Relaxed structures from a DFT study of an adlayer of AlF on Al/Rh-terminated RhAl(110)

They can include metastable forms and reference structures, such as a clean host or a free molecule. Learned potentials proposed many of the starting structures, and made any amorphous part.

A slab (Al43F11Rh32), relaxed in rev-vdW-DF2 with the first 32 atoms held:
86
Lattice="10.3569 0 0 -3.4523 9.7646 0 0 0 25" pbc="T T F"
Rh 0.863 1.221 6
Al 3.452 1.221 6
Rh 6.042 1.221 6
Al 8.631 1.221 6
Al 0 3.662 6
Rh 2.589 3.662 6
Al 5.178 3.662 6
Rh 7.768 3.662 6
Rh -0.863 6.103 6
Al 1.726 6.103 6
Rh 4.315 6.103 6
Al 6.905 6.103 6
Al -1.726 8.544 6
Rh 0.863 8.544 6
Al 3.452 8.544 6
Rh 6.042 8.544 6
Al 0 0 8.114
Rh 2.589 0 8.114
Al 5.178 0 8.114
Rh 7.768 0 8.114
Rh -0.863 2.441 8.114
Al 1.726 2.441 8.114
Rh 4.315 2.441 8.114
Al 6.905 2.441 8.114
Al -1.726 4.882 8.114
Rh 0.863 4.882 8.114
Al 3.452 4.882 8.114
Rh 6.042 4.882 8.114
Rh -2.589 7.324 8.114
Al 0 7.324 8.114
Rh 2.589 7.324 8.114
Al 5.179 7.324 8.114
Rh 0.868 1.213 10.203
Al 3.442 1.216 10.213
Rh 6.061 1.193 10.215
Al 8.619 1.202 10.216
Al 0.02 3.668 10.243
Rh 2.558 3.684 10.232
Al 5.202 3.688 10.212
Rh 7.772 3.684 10.243
Rh -0.857 6.088 10.236
Rh 4.327 6.096 10.233
Al -1.736 8.55 10.23
Rh 0.862 8.541 10.212
Al 3.438 8.54 10.245
Rh 6.029 8.548 10.218
Al 1.724 6.095 10.255
Al 6.903 6.105 10.267
Rh 4.359 2.488 12.217
Al -0.008 7.323 12.238
Al 6.902 2.44 12.274
Rh 9.512 2.388 12.294
Al 3.44 4.915 12.309
Al 5.162 7.331 12.258
Al -3.445 9.757 12.326
Rh 2.589 0.014 12.402
Al 1.733 2.424 12.401
Al -1.727 4.958 12.351
Rh 2.563 7.32 12.422
Rh 7.747 7.37 12.427
Al 1.657 9.757 12.39
Rh 4.213 9.757 12.526
Rh 6.102 4.886 12.639
Rh 0.881 4.833 12.675
Al 8.74 1.257 14.328
Al 4.808 3.601 14.369
Al -0.545 3.733 14.405
Al 3.291 1.332 14.486
Al 3.667 8.318 14.547
Al -1.371 8.477 14.494
Al 1.404 6.455 14.557
Al 6.669 6.711 14.591
Al 5.999 1.343 14.852
Al 7.339 3.862 14.889
Al 2.083 3.65 15.099
F -0.048 7.366 15.182
F 5.141 7.476 15.259
F 3.755 4.52 15.508
F 2.58 0.037 15.646
F 2.573 7.356 15.625
F -2.624 7.82 15.618
F 9.464 0.551 15.674
F 0.465 3.037 15.762
F 3.259 9.673 15.785
F 1.453 5.223 15.902
F 6.879 5.423 15.864

A slab (Al44F12Rh32), relaxed in rev-vdW-DF2 with the first 32 atoms held:
88
Lattice="10.3569 0 0 -3.4523 9.7646 0 0 0 25" pbc="T T F"
Rh 0.863 1.221 6
Al 3.452 1.221 6
Rh 6.042 1.221 6
Al 8.631 1.221 6
Al 0 3.662 6
Rh 2.589 3.662 6
Al 5.178 3.662 6
Rh 7.768 3.662 6
Rh -0.863 6.103 6
Al 1.726 6.103 6
Rh 4.315 6.103 6
Al 6.905 6.103 6
Al -1.726 8.544 6
Rh 0.863 8.544 6
Al 3.452 8.544 6
Rh 6.042 8.544 6
Al 0 0 8.114
Rh 2.589 0 8.114
Al 5.178 0 8.114
Rh 7.768 0 8.114
Rh -0.863 2.441 8.114
Al 1.726 2.441 8.114
Rh 4.315 2.441 8.114
Al 6.905 2.441 8.114
Al -1.726 4.882 8.114
Rh 0.863 4.882 8.114
Al 3.452 4.882 8.114
Rh 6.042 4.882 8.114
Rh -2.589 7.324 8.114
Al 0 7.324 8.114
Rh 2.589 7.324 8.114
Al 5.179 7.324 8.114
Rh 0.869 1.212 10.234
Al 3.441 1.236 10.249
Rh 6.063 1.222 10.234
Rh 7.751 3.619 10.204
Al 0.001 3.659 10.249
Rh 2.591 3.695 10.189
Rh -0.858 6.093 10.233
Al 1.715 6.119 10.249
Rh 4.337 6.104 10.235
Al -1.725 8.541 10.249
Rh 6.025 8.501 10.204
Rh 0.865 8.577 10.189
Al 8.638 1.2 10.293
Al 5.19 3.675 10.264
Al 6.912 6.082 10.293
Al 3.464 8.557 10.264
Al 8.561 4.697 12.211
Al 6.835 9.58 12.211
Al 5.176 0.05 12.252
Al 1.802 2.641 12.264
Al 3.45 4.932 12.251
Al 0.075 7.523 12.264
Al 6.842 2.437 12.363
Rh 4.302 2.485 12.404
Al 5.117 7.32 12.364
Rh 2.575 7.366 12.406
Rh -0.672 2.36 12.504
Rh -2.398 7.242 12.504
Rh 2.479 0.169 12.605
Rh 0.753 5.051 12.604
Rh 7.786 0.01 12.778
Rh 6.06 4.892 12.78
Al 0.674 1.231 14.253
Al -1.053 6.112 14.254
Al 8.186 1.771 14.51
Al 6.46 6.654 14.512
Al 3.722 0.874 14.587
Al 4.6 3.671 14.574
Al 1.997 5.758 14.586
Al 2.873 8.554 14.574
Al -0.183 3.787 14.684
Al -1.912 8.669 14.686
Al 7.41 4.133 15.005
Al 5.685 9.015 15.004
F 5.197 0.054 15.29
F 3.473 4.939 15.288
F 0.812 2.442 15.577
F 3.732 2.354 15.587
F 2.006 7.236 15.589
F -0.912 7.326 15.577
F 2.653 0.014 15.81
F 0.927 4.896 15.807
F 5.818 3.639 15.897
F 4.093 8.522 15.896
F 8.829 0.856 15.971
F 7.1 5.737 15.973

A slab (Al44F12Rh32), relaxed in rev-vdW-DF2 with the first 32 atoms held:
88
Lattice="10.3569 0 0 -3.4523 9.7646 0 0 0 25" pbc="T T F"
Rh 0.863 1.221 6
Al 3.452 1.221 6
Rh 6.042 1.221 6
Al 8.631 1.221 6
Al 0 3.662 6
Rh 2.589 3.662 6
Al 5.178 3.662 6
Rh 7.768 3.662 6
Rh -0.863 6.103 6
Al 1.726 6.103 6
Rh 4.315 6.103 6
Al 6.905 6.103 6
Al -1.726 8.544 6
Rh 0.863 8.544 6
Al 3.452 8.544 6
Rh 6.042 8.544 6
Al 0 0 8.114
Rh 2.589 0 8.114
Al 5.178 0 8.114
Rh 7.768 0 8.114
Rh -0.863 2.441 8.114
Al 1.726 2.441 8.114
Rh 4.315 2.441 8.114
Al 6.905 2.441 8.114
Al -1.726 4.882 8.114
Rh 0.863 4.882 8.114
Al 3.452 4.882 8.114
Rh 6.042 4.882 8.114
Rh -2.589 7.324 8.114
Al 0 7.324 8.114
Rh 2.589 7.324 8.114
Al 5.179 7.324 8.114
Rh 0.861 1.21 10.216
Al 3.436 1.224 10.247
Rh 6.06 1.211 10.237
Al 0 3.661 10.239
Rh 2.609 3.685 10.158
Rh -0.863 6.098 10.239
Al 1.724 6.134 10.22
Rh 4.33 6.117 10.229
Rh 6.02 8.513 10.204
Rh 0.845 8.565 10.215
Al 8.631 1.206 10.274
Rh 7.762 3.633 10.259
Al 5.195 3.669 10.263
Al 6.911 6.079 10.285
Al -1.73 8.543 10.252
Al 3.45 8.559 10.266
Al 1.809 2.6 12.218
Al 3.462 4.914 12.223
Al 6.81 9.604 12.218
Al 5.133 0.038 12.257
Al 6.835 2.418 12.349
Al 8.642 4.787 12.293
Al 5.112 7.335 12.316
Al 0.008 7.425 12.327
Rh 4.294 2.453 12.412
Rh 0.902 4.967 12.405
Rh 2.542 7.382 12.437
Rh -0.7 2.355 12.487
Rh -2.494 7.268 12.458
Rh 2.429 0.159 12.611
Rh 6.025 4.847 12.655
Rh 7.771 0.003 12.846
Al 0.646 1.276 14.268
Al 8.18 1.844 14.525
Al -0.116 3.902 14.459
Al 1.99 5.886 14.478
Al 6.466 6.483 14.464
Al 3.631 0.939 14.583
Al 4.556 3.702 14.562
Al -1.457 6.095 14.611
Al 2.816 8.666 14.618
Al -1.979 8.693 14.677
Al 7.328 4.125 15.011
Al 5.597 9.097 15.134
F 3.39 4.95 15.206
F 5.026 0.045 15.296
F 0.851 2.597 15.472
F -0.775 7.468 15.541
F 3.758 2.398 15.616
F 0.821 5.079 15.65
F 2.158 7.267 15.626
F 5.45 7.278 15.7
F 2.491 0.171 15.815
F 9.002 1.027 15.977
F 5.724 3.885 15.952
F 3.912 9.027 15.999

A slab (Al44F12Rh32), relaxed in rev-vdW-DF2 with the first 32 atoms held:
88
Lattice="10.3569 0 0 -3.4523 9.7646 0 0 0 25" pbc="T T F"
Rh 0.863 1.221 6
Al 3.452 1.221 6
Rh 6.042 1.221 6
Al 8.631 1.221 6
Al 0 3.662 6
Rh 2.589 3.662 6
Al 5.178 3.662 6
Rh 7.768 3.662 6
Rh -0.863 6.103 6
Al 1.726 6.103 6
Rh 4.315 6.103 6
Al 6.905 6.103 6
Al -1.726 8.544 6
Rh 0.863 8.544 6
Al 3.452 8.544 6
Rh 6.042 8.544 6
Al 0 0 8.114
Rh 2.589 0 8.114
Al 5.178 0 8.114
Rh 7.768 0 8.114
Rh -0.863 2.441 8.114
Al 1.726 2.441 8.114
Rh 4.315 2.441 8.114
Al 6.905 2.441 8.114
Al -1.726 4.882 8.114
Rh 0.863 4.882 8.114
Al 3.452 4.882 8.114
Rh 6.042 4.882 8.114
Rh -2.589 7.324 8.114
Al 0 7.324 8.114
Rh 2.589 7.324 8.114
Al 5.179 7.324 8.114
Rh 0.859 1.188 10.21
Al 8.596 1.205 10.238
Al 0.005 3.671 10.22
Rh 2.578 3.667 10.214
Rh 7.745 3.667 10.229
Rh -0.847 6.097 10.212
Al 1.736 6.102 10.24
Rh 4.329 6.127 10.175
Al 6.924 6.108 10.224
Rh 0.846 8.566 10.24
Rh 6.043 8.559 10.224
Al 3.436 1.221 10.266
Rh 6.015 1.216 10.284
Al 5.171 3.659 10.251
Al -1.722 8.547 10.264
Al 3.45 8.567 10.268
Al 3.541 4.99 12.243
Al 0.021 7.306 12.244
Al 5.191 7.35 12.239
Al 1.645 2.35 12.251
Al 6.897 2.438 12.337
Rh 9.457 2.467 12.289
Al -1.656 4.901 12.33
Al 1.711 9.697 12.349
Al 6.905 9.71 12.312
Rh 6.104 4.924 12.43
Rh -2.553 7.292 12.433
Rh 2.606 7.299 12.416
Rh 4.122 2.555 12.484
Rh 0.987 4.85 12.534
Rh 4.249 9.759 12.724
Rh -0.898 9.753 12.815
Al 5.398 3.485 14.317
Al 9.051 1.138 14.429
Al 0.102 3.374 14.377
Al 4.112 0.99 14.511
Al 2.635 3.659 14.513
Al 6.635 6.247 14.485
Al 1.485 6.335 14.504
Al -1.407 7.998 14.609
Al 3.786 8.106 14.599
Al 1.458 0.992 15.02
Al 6.553 1.039 14.985
Al 7.864 3.313 15.123
F 0.01 7.055 15.287
F 5.189 7.101 15.255
F 4.16 4.096 15.514
F 10.169 0.272 15.576
F -0.999 4.291 15.592
F 7.768 7.062 15.643
F 2.565 7.255 15.643
F 1.832 4.934 15.674
F 6.836 4.792 15.754
F 3.021 1.658 15.9
F -1.409 9.21 15.959
F 3.741 9.346 15.984

A slab (Al44F12Rh32), relaxed in rev-vdW-DF2 with the first 32 atoms held:
88
Lattice="10.3569 0 0 -3.4523 9.7646 0 0 0 25" pbc="T T F"
Rh 0.863 1.221 6
Al 3.452 1.221 6
Rh 6.042 1.221 6
Al 8.631 1.221 6
Al 0 3.662 6
Rh 2.589 3.662 6
Al 5.178 3.662 6
Rh 7.768 3.662 6
Rh -0.863 6.103 6
Al 1.726 6.103 6
Rh 4.315 6.103 6
Al 6.905 6.103 6
Al -1.726 8.544 6
Rh 0.863 8.544 6
Al 3.452 8.544 6
Rh 6.042 8.544 6
Al 0 0 8.114
Rh 2.589 0 8.114
Al 5.178 0 8.114
Rh 7.768 0 8.114
Rh -0.863 2.441 8.114
Al 1.726 2.441 8.114
Rh 4.315 2.441 8.114
Al 6.905 2.441 8.114
Al -1.726 4.882 8.114
Rh 0.863 4.882 8.114
Al 3.452 4.882 8.114
Rh 6.042 4.882 8.114
Rh -2.589 7.324 8.114
Al 0 7.324 8.114
Rh 2.589 7.324 8.114
Al 5.179 7.324 8.114
Rh 0.862 1.192 10.222
Al 3.419 1.197 10.217
Rh 6.04 1.192 10.222
Al 8.598 1.197 10.216
Al 0.033 3.686 10.216
Rh 2.59 3.691 10.223
Al 5.211 3.686 10.216
Rh 7.769 3.691 10.222
Rh -0.851 6.108 10.221
Rh 4.328 6.108 10.221
Rh 0.851 8.539 10.22
Rh 6.029 8.54 10.22
Al 1.735 6.097 10.279
Al 6.914 6.097 10.279
Al -1.735 8.551 10.28
Al 3.443 8.55 10.279
Rh -0.863 2.442 12.228
Rh 4.316 2.442 12.228
Al 1.726 2.442 12.265
Al 6.905 2.442 12.265
Al -1.619 4.93 12.325
Al 3.559 4.93 12.324
Al -0.001 7.324 12.27
Al 5.178 7.324 12.27
Al 1.618 9.719 12.324
Al 6.797 9.719 12.323
Rh -2.59 7.325 12.447
Rh 2.588 7.324 12.446
Rh 7.585 0.048 12.686
Rh 2.407 0.05 12.688
Rh 1.043 4.834 12.689
Rh 6.222 4.835 12.685
Al 3.617 1.359 14.384
Al 8.795 1.355 14.38
Al -0.169 3.526 14.384
Al 5.012 3.53 14.38
Al 1.428 6.422 14.599
Al 6.606 6.418 14.6
Al -1.43 8.229 14.597
Al 3.75 8.23 14.598
Al 1.117 1.224 14.986
Al 6.295 1.225 14.986
Al 2.331 3.66 14.984
Al 7.511 3.657 14.987
F -0.001 7.328 15.311
F 5.178 7.326 15.311
F 4.716 0.362 15.489
F 9.896 0.361 15.487
F -1.267 4.52 15.49
F 3.912 4.519 15.488
F -2.59 7.325 15.672
F 2.587 7.33 15.672
F 1.528 5.084 15.919
F 6.704 5.08 15.92
F -1.527 9.568 15.92
F 3.653 9.571 15.92

A slab (Al45F13Rh32), relaxed in rev-vdW-DF2 with the first 32 atoms held:
90
Lattice="10.3569 0 0 -3.4523 9.7646 0 0 0 25" pbc="T T F"
Rh 0.863 1.221 6
Al 3.452 1.221 6
Rh 6.042 1.221 6
Al 8.631 1.221 6
Al 0 3.662 6
Rh 2.589 3.662 6
Al 5.178 3.662 6
Rh 7.768 3.662 6
Rh -0.863 6.103 6
Al 1.726 6.103 6
Rh 4.315 6.103 6
Al 6.905 6.103 6
Al -1.726 8.544 6
Rh 0.863 8.544 6
Al 3.452 8.544 6
Rh 6.042 8.544 6
Al 0 0 8.114
Rh 2.589 0 8.114
Al 5.178 0 8.114
Rh 7.768 0 8.114
Rh -0.863 2.441 8.114
Al 1.726 2.441 8.114
Rh 4.315 2.441 8.114
Al 6.905 2.441 8.114
Al -1.726 4.882 8.114
Rh 0.863 4.882 8.114
Al 3.452 4.882 8.114
Rh 6.042 4.882 8.114
Rh -2.589 7.324 8.114
Al 0 7.324 8.114
Rh 2.589 7.324 8.114
Al 5.179 7.324 8.114
Rh 0.91 1.193 10.21
Rh 6.05 1.223 10.221
Al 8.64 1.207 10.238
Rh 2.638 3.679 10.218
Rh 4.296 6.091 10.198
Al -1.703 8.522 10.224
Al 3.433 8.508 10.247
Rh 6.012 8.524 10.153
Rh 0.843 8.559 10.193
Al 3.489 1.22 10.258
Al 0.041 3.645 10.257
Rh 7.806 3.639 10.309
Al 5.239 3.673 10.319
Al 6.918 6.047 10.271
Rh -0.818 6.079 10.253
Al 1.765 6.121 10.287
Al 1.909 2.449 12.231
Al 5.249 7.271 12.176
Al 1.822 9.611 12.238
Al 6.869 9.607 12.169
Rh -2.573 7.335 12.291
Al 0.178 7.319 12.292
Al 6.971 2.367 12.401
Al -1.628 4.824 12.373
Al 3.62 4.821 12.351
Rh 4.286 9.75 12.417
Rh -0.644 2.253 12.481
Rh 4.399 2.385 12.493
Rh 0.933 4.838 12.459
Rh 2.686 0.006 12.614
Rh 6.291 4.637 13.292
Rh 2.986 7.049 13.284
Al 0.294 3.428 14.333
Al 1.046 0.811 14.363
Al 8.716 1.091 14.411
Al 4.028 0.734 14.551
Al 0.399 6.051 14.614
Al 7.883 6.175 14.634
Al 5.236 6.424 14.63
Al -1.001 8.207 14.595
Al 4.369 3.466 14.758
Al 6.754 8.428 14.805
Al 3.364 8.922 14.785
F 5.66 0.473 15.274
Al 7.077 3.771 15.346
F 1.159 2.273 15.47
F -0.266 4.428 15.644
F 3.084 4.44 15.603
F 3.659 2.026 15.706
F 8.16 2.43 15.69
Al 2.911 6.331 15.684
F 8.081 0.026 15.797
F -0.001 9.21 15.775
F 5.612 3.352 16.227
F 7.733 5.134 16.28
F 1.28 6.134 16.288
F 4.576 6.146 16.379
F 2.923 8.031 16.36

A slab (Al45F13Rh32), relaxed in rev-vdW-DF2 with the first 32 atoms held:
90
Lattice="10.3569 0 0 -3.4523 9.7646 0 0 0 25" pbc="T T F"
Rh 0.863 1.221 6
Al 3.452 1.221 6
Rh 6.042 1.221 6
Al 8.631 1.221 6
Al 0 3.662 6
Rh 2.589 3.662 6
Al 5.178 3.662 6
Rh 7.768 3.662 6
Rh -0.863 6.103 6
Al 1.726 6.103 6
Rh 4.315 6.103 6
Al 6.905 6.103 6
Al -1.726 8.544 6
Rh 0.863 8.544 6
Al 3.452 8.544 6
Rh 6.042 8.544 6
Al 0 0 8.114
Rh 2.589 0 8.114
Al 5.178 0 8.114
Rh 7.768 0 8.114
Rh -0.863 2.441 8.114
Al 1.726 2.441 8.114
Rh 4.315 2.441 8.114
Al 6.905 2.441 8.114
Al -1.726 4.882 8.114
Rh 0.863 4.882 8.114
Al 3.452 4.882 8.114
Rh 6.042 4.882 8.114
Rh -2.589 7.324 8.114
Al 0 7.324 8.114
Rh 2.589 7.324 8.114
Al 5.179 7.324 8.114
Rh 5.996 8.578 10.098
Rh 6.036 1.23 10.235
Rh 0.887 1.259 10.225
Rh 2.596 3.646 10.194
Rh 4.27 6.094 10.218
Al 6.893 6.065 10.195
Al -1.694 8.558 10.192
Al 3.463 1.23 10.306
Al 8.627 1.244 10.269
Rh 7.774 3.638 10.293
Al 0.007 3.679 10.322
Al 5.157 3.658 10.289
Rh -0.832 6.08 10.261
Al 1.703 6.095 10.3
Rh 0.884 8.549 10.277
Al 3.433 8.558 10.261
Al 5.241 7.43 12.102
Al 6.858 9.672 12.077
Rh 7.742 7.336 12.19
Al 5.222 0.026 12.298
Al 6.842 2.413 12.316
Al 1.761 2.542 12.321
Al 3.268 4.83 12.271
Al 8.574 4.853 12.374
Al 0.009 7.393 12.364
Rh 5.926 4.968 12.504
Rh 2.498 0.008 12.603
Rh -0.663 2.316 12.733
Rh 2.728 7.301 12.711
Rh 4.218 2.477 12.762
Rh 4.384 9.754 12.765
Rh 0.621 5.098 13.053
Al 4.48 6.22 14.23
Al 0.565 0.795 14.382
Al 7.031 6.221 14.438
Al 8.045 1.785 14.505
Al -1.792 8.242 14.481
Al 3.75 0.425 14.645
Al 6.105 3.582 14.562
Al 5.866 8.533 14.72
Al 3.111 8.938 14.739
Al 0.31 3.384 14.817
Al 3.364 3.141 14.936
Al 1.81 6.376 14.863
Al -0.801 5.755 15.049
F 5.388 0.391 15.436
F 3.397 5.64 15.59
F -0.409 8.797 15.647
F 6.926 4.833 15.697
F 0.506 1.83 15.842
F 1.907 3.748 15.77
F 3.169 1.591 15.88
F 4.828 3.509 15.908
F 2.24 7.822 15.874
F 4.504 8.81 15.946
F -0.831 4.147 15.97
F 8.117 1.66 16.185
F 0.553 6.194 16.194

A slab (Al45F13Rh32), relaxed in rev-vdW-DF2 with the first 32 atoms held:
90
Lattice="10.3569 0 0 -3.4523 9.7646 0 0 0 25" pbc="T T F"
Rh 0.863 1.221 6
Al 3.452 1.221 6
Rh 6.042 1.221 6
Al 8.631 1.221 6
Al 0 3.662 6
Rh 2.589 3.662 6
Al 5.178 3.662 6
Rh 7.768 3.662 6
Rh -0.863 6.103 6
Al 1.726 6.103 6
Rh 4.315 6.103 6
Al 6.905 6.103 6
Al -1.726 8.544 6
Rh 0.863 8.544 6
Al 3.452 8.544 6
Rh 6.042 8.544 6
Al 0 0 8.114
Rh 2.589 0 8.114
Al 5.178 0 8.114
Rh 7.768 0 8.114
Rh -0.863 2.441 8.114
Al 1.726 2.441 8.114
Rh 4.315 2.441 8.114
Al 6.905 2.441 8.114
Al -1.726 4.882 8.114
Rh 0.863 4.882 8.114
Al 3.452 4.882 8.114
Rh 6.042 4.882 8.114
Rh -2.589 7.324 8.114
Al 0 7.324 8.114
Rh 2.589 7.324 8.114
Al 5.179 7.324 8.114
Rh 0.85 1.232 10.218
Al 3.454 1.208 10.238
Rh 6.058 1.222 10.185
Rh 2.563 3.671 10.211
Rh 7.774 3.654 10.2
Rh -0.84 6.101 10.21
Rh 4.295 6.094 10.22
Al 6.887 6.096 10.219
Al -1.689 8.534 10.212
Rh 0.872 8.536 10.226
Rh 6.05 8.565 10.18
Al 8.641 1.227 10.28
Al 0.018 3.706 10.323
Al 5.133 3.68 10.253
Al 1.712 6.116 10.324
Al 3.463 8.563 10.253
Al 6.791 2.51 12.199
Al 5.199 7.388 12.219
Al 5.244 0.024 12.295
Al 1.722 2.362 12.297
Rh 4.227 2.376 12.344
Al 8.478 4.867 12.25
Rh -2.516 7.287 12.276
Al -3.398 9.713 12.292
Al 3.177 4.837 12.386
Rh 2.705 7.505 12.416
Rh -0.834 9.669 12.401
Rh 7.867 0.112 12.502
Rh 5.879 4.938 12.489
Rh -0.829 2.467 12.557
Al 0.166 7.111 12.574
Al 0.107 4.269 13.891
Al 3.605 0.985 14.429
Al 6.913 6.448 14.383
Al 7.71 1.738 14.484
Rh 1.844 5.818 14.473
Al 4.255 5.952 14.518
Al -1.809 8.521 14.508
Al 5.466 8.653 14.597
Al 0.035 1.286 14.674
Al 6.131 3.761 14.689
Al 2.385 8.216 14.999
F 5.07 0.143 15.123
F -0.918 4.61 15.46
F 7.058 5.147 15.625
Al -0.357 6.364 15.635
F -0.891 9.738 15.611
F 3.451 2.342 15.651
Al 2.285 3.742 15.665
F 4.741 4.436 15.681
F 3.993 8.907 15.682
F 8.924 1.506 15.823
F 0.992 2.375 15.774
F 1.876 8.034 16.748
Al 2.031 6.178 17.062
F 2.16 4.216 17.345
F 0.211 6.186 17.388
F 3.134 6.394 18.294

A slab (Al45F13Rh32), relaxed in rev-vdW-DF2 with the first 32 atoms held:
90
Lattice="10.3569 0 0 -3.4523 9.7646 0 0 0 25" pbc="T T F"
Rh 0.863 1.221 6
Al 3.452 1.221 6
Rh 6.042 1.221 6
Al 8.631 1.221 6
Al 0 3.662 6
Rh 2.589 3.662 6
Al 5.178 3.662 6
Rh 7.768 3.662 6
Rh -0.863 6.103 6
Al 1.726 6.103 6
Rh 4.315 6.103 6
Al 6.905 6.103 6
Al -1.726 8.544 6
Rh 0.863 8.544 6
Al 3.452 8.544 6
Rh 6.042 8.544 6
Al 0 0 8.114
Rh 2.589 0 8.114
Al 5.178 0 8.114
Rh 7.768 0 8.114
Rh -0.863 2.441 8.114
Al 1.726 2.441 8.114
Rh 4.315 2.441 8.114
Al 6.905 2.441 8.114
Al -1.726 4.882 8.114
Rh 0.863 4.882 8.114
Al 3.452 4.882 8.114
Rh 6.042 4.882 8.114
Rh -2.589 7.324 8.114
Al 0 7.324 8.114
Rh 2.589 7.324 8.114
Al 5.179 7.324 8.114
Al 8.612 1.201 10.239
Al -0.001 3.665 10.232
Rh 2.622 3.664 10.178
Rh 7.784 3.67 10.191
Rh -0.89 6.136 10.241
Al 1.709 6.129 10.223
Rh 4.307 6.133 10.221
Rh 0.841 8.541 10.19
Rh 6.042 8.529 10.181
Rh 0.846 1.208 10.265
Al 3.415 1.208 10.286
Rh 6.009 1.21 10.268
Al 5.18 3.675 10.255
Al 6.89 6.12 10.287
Al -1.737 8.575 10.313
Al 3.421 8.581 10.29
Al 6.968 2.527 12.17
Al 1.807 2.585 12.236
Al 3.448 4.947 12.246
Rh 0.863 4.906 12.347
Al 8.609 4.897 12.286
Al 4.995 7.477 12.258
Al 1.456 9.718 12.294
Al 6.651 9.671 12.287
Al -0.108 7.407 12.363
Rh -0.783 2.4 12.483
Rh 4.332 2.497 12.547
Rh 6.004 4.924 12.473
Rh 2.429 7.319 12.474
Rh 7.729 7.349 12.544
Rh 2.258 0.24 13.018
Rh 7.425 0.024 13.149
Al 0.628 1.465 14.338
Al 5.833 1.523 14.257
Al -0.338 4.052 14.408
Al 1.789 5.862 14.45
Al 6.094 6.504 14.406
Al 8.262 1.968 14.574
Al 3.955 3.46 14.723
Al -1.838 6.117 14.683
Al 2.593 8.443 14.783
Al 6.939 4.125 14.88
Al -2.421 8.729 14.94
Al 3.34 0.546 15.243
F 2.958 4.76 15.295
Al 5.27 9.14 15.342
F 0.896 8.8 15.392
F 0.511 2.804 15.561
F 0.449 5.315 15.593
F 3.007 2.313 15.743
F 5.041 7.205 15.652
F 5.062 1.192 15.845
F 2.335 6.966 15.773
F -1.385 7.399 15.83
F 5.29 3.875 15.86
F 8.774 1.11 16.115
F 3.611 9.05 16.204
F 2.135 0 16.405

A slab (Al46F14Rh32), relaxed in rev-vdW-DF2 with the first 32 atoms held:
92
Lattice="10.3569 0 0 -3.4523 9.7646 0 0 0 25" pbc="T T F"
Rh 0.863 1.221 6
Al 3.452 1.221 6
Rh 6.042 1.221 6
Al 8.631 1.221 6
Al 0 3.662 6
Rh 2.589 3.662 6
Al 5.178 3.662 6
Rh 7.768 3.662 6
Rh -0.863 6.103 6
Al 1.726 6.103 6
Rh 4.315 6.103 6
Al 6.905 6.103 6
Al -1.726 8.544 6
Rh 0.863 8.544 6
Al 3.452 8.544 6
Rh 6.042 8.544 6
Al 0 0 8.114
Rh 2.589 0 8.114
Al 5.178 0 8.114
Rh 7.768 0 8.114
Rh -0.863 2.441 8.114
Al 1.726 2.441 8.114
Rh 4.315 2.441 8.114
Al 6.905 2.441 8.114
Al -1.726 4.882 8.114
Rh 0.863 4.882 8.114
Al 3.452 4.882 8.114
Rh 6.042 4.882 8.114
Rh -2.589 7.324 8.114
Al 0 7.324 8.114
Rh 2.589 7.324 8.114
Al 5.179 7.324 8.114
Rh 2.615 3.635 10.144
Rh 6.056 8.526 10.145
Rh 0.889 1.204 10.185
Al 8.606 1.214 10.232
Al 0.017 3.707 10.242
Rh 7.725 3.656 10.234
Rh -0.864 6.12 10.209
Rh 4.313 6.085 10.216
Al 3.468 1.218 10.305
Rh 6.033 1.233 10.27
Al 5.176 3.656 10.314
Al 1.706 6.108 10.292
Al 6.912 6.082 10.283
Al -1.7 8.54 10.285
Rh 0.871 8.563 10.251
Al 3.439 8.556 10.276
Rh -0.784 2.405 12.244
Al 1.717 2.587 12.186
Al 3.272 4.788 12.166
Al 5.212 7.4 12.168
Al 6.839 9.686 12.173
Al 8.64 4.787 12.25
Al 0.154 7.354 12.335
Al 5.17 0.051 12.407
Al 6.803 2.49 12.424
Rh 7.789 0.034 12.491
Rh -2.399 7.213 12.51
Rh 2.69 7.38 12.506
Rh 2.477 0.129 12.569
Rh 5.91 4.972 12.632
Rh 4.183 2.455 13.032
Rh 1.257 5.359 13.916
Al 0.498 1.433 14.241
Al 4.105 5.933 14.185
Al -0.596 3.709 14.449
Al -1.001 6.241 14.423
Al 6.5 6.729 14.514
Al -2.397 8.774 14.471
Al 8.142 1.555 14.567
Al 4.826 8.648 14.702
Al 7.249 4.168 14.77
Al 3.296 0.502 14.874
Al 2.645 3.71 15.041
Al 1.933 7.469 15.006
Al 5.354 2.226 15.082
F 1.054 8.963 15.343
F 1.894 1.966 15.43
F 6.58 1.084 15.594
F 4.017 4.907 15.66
F 8.751 0.264 15.81
F 3.443 8.179 15.789
F 7.063 5.686 15.873
F -1.318 9.248 15.888
F 6.069 3.493 16.07
F -0.795 6.591 16.145
F 4.145 1.479 16.216
Al 0.68 5.284 16.54
F 1.66 6.769 16.737
F 2.045 4.051 16.75
F -0.225 4.703 17.812
